Relaxed structures: YTi2Al4

One point defect at a time was put into YTi2Al4: Ti vacancy; N interstitial. The perfect cell has 28 atoms. Its lattice was held, and the atoms relaxed.

YTi2Al4 (I4/mmm), relaxed in r2SCAN+rVV10:
{"group": "I4/mmm", "cell": {"a": 6.854, "c": 5.426}, "sites": [["Al", "8h", 0.1954, 0.1954, 0.5], ["Ti", "4d", 0, 0.5, 0.25], ["Y", "2a", 0, 0, 0]]}

A neutral Ti vacancy in YTi2Al4 (I4/mmm), 28-atom cell, relaxed in r2SCAN:
{"group": "I-42m", "cell": {"a": 9.713, "c": 10.868}, "sites": [["Al", "16j", 0.0558, 0.2486, 0.127], ["Al", "16j", 0.056, 0.251, 0.6237], ["Ti", "2a", 0, 0, 0], ["Ti", "4c", 0, 0.5, 0], ["Ti", "4d", 0, 0.5, 0.25], ["Ti", "4e", 0, 0, 0.2562], ["Y", "8i", 0.2469, 0.2469, 0.8736]]}

A neutral Ti vacancy in YTi2Al4 (I4/mmm), 28-atom cell, relaxed in PBEsol:
{"group": "I-42m", "cell": {"a": 9.672, "c": 10.763}, "sites": [["Al", "16j", 0.0549, 0.2505, 0.6233], ["Al", "16j", 0.055, 0.2487, 0.1267], ["Ti", "2a", 0, 0, 0], ["Ti", "4c", 0, 0.5, 0], ["Ti", "4d", 0, 0.5, 0.25], ["Ti", "4e", 0, 0, 0.2553], ["Y", "8i", 0.2465, 0.2465, 0.873]]}

A neutral Ti vacancy in YTi2Al4 (I4/mmm), 28-atom cell, relaxed in r2SCAN+rVV10:
{"group": "I-42m", "cell": {"a": 9.693, "c": 10.853}, "sites": [["Al", "16j", 0.0558, 0.2487, 0.1269], ["Al", "16j", 0.0558, 0.2508, 0.6234], ["Ti", "2a", 0, 0, 0], ["Ti", "4c", 0, 0.5, 0], ["Ti", "4d", 0, 0.5, 0.25], ["Ti", "4e", 0, 0, 0.2566], ["Y", "8i", 0.2467, 0.2467, 0.8734]]}

A neutral N interstitial in YTi2Al4 (I4/mmm), 28-atom cell, relaxed in r2SCAN:
{"group": "C2/m", "cell": {"a": 14.576, "b": 9.713, "c": 9.713, "beta": 131.79}, "sites": [["Al", "4i", 0.1212, 0.5, 0.5623], ["Al", "4i", 0.1233, 0.5, 0.1809], ["Al", "4i", 0.1255, 0, 0.6745], ["Al", "4i", 0.1593, 0, 0.0906], ["Al", "8j", 0.125, 0.302, 0.3745], ["Al", "8j", 0.131, 0.1984, 0.8765], ["N", "2a", 0, 0, 0], ["Ti", "4g", 0, 0.216, 0], ["Ti", "4h", 0, 0.2502, 0.5], ["Ti", "8j", 0.2479, 0.2457, 0.746], ["Y", "4i", 0.1162, 0, 0.3524], ["Y", "4i", 0.1208, 0.5, 0.8734]]}

A neutral N interstitial in YTi2Al4 (I4/mmm), 28-atom cell, relaxed in PBEsol:
{"group": "C2/m", "cell": {"a": 14.47, "b": 9.672, "c": 9.672, "beta": 131.94}, "sites": [["Al", "4i", 0.1202, 0.5, 0.5617], ["Al", "4i", 0.1234, 0.5, 0.1805], ["Al", "4i", 0.1257, 0, 0.6726], ["Al", "4i", 0.1613, 0, 0.0913], ["Al", "8j", 0.1251, 0.3014, 0.3745], ["Al", "8j", 0.1303, 0.199, 0.8757], ["N", "2a", 0, 0, 0], ["Ti", "4g", 0, 0.2154, 0], ["Ti", "4h", 0, 0.2501, 0.5], ["Ti", "8j", 0.2477, 0.2459, 0.7458], ["Y", "4i", 0.1148, 0, 0.3485], ["Y", "4i", 0.1203, 0.5, 0.8736]]}

A neutral N interstitial in YTi2Al4 (I4/mmm), 28-atom cell, relaxed in r2SCAN+rVV10:
{"group": "C2/m", "cell": {"a": 14.551, "b": 9.693, "c": 9.693, "beta": 131.77}, "sites": [["Al", "4i", 0.1212, 0.5, 0.5623], ["Al", "4i", 0.1232, 0.5, 0.1807], ["Al", "4i", 0.1254, 0, 0.6743], ["Al", "4i", 0.1595, 0, 0.0906], ["Al", "8j", 0.125, 0.302, 0.3745], ["Al", "8j", 0.1309, 0.1984, 0.8764], ["N", "2a", 0, 0, 0], ["Ti", "4g", 0, 0.2163, 0], ["Ti", "4h", 0, 0.2503, 0.5], ["Ti", "8j", 0.248, 0.2457, 0.746], ["Y", "4i", 0.1162, 0, 0.3523], ["Y", "4i", 0.1208, 0.5, 0.8734]]}
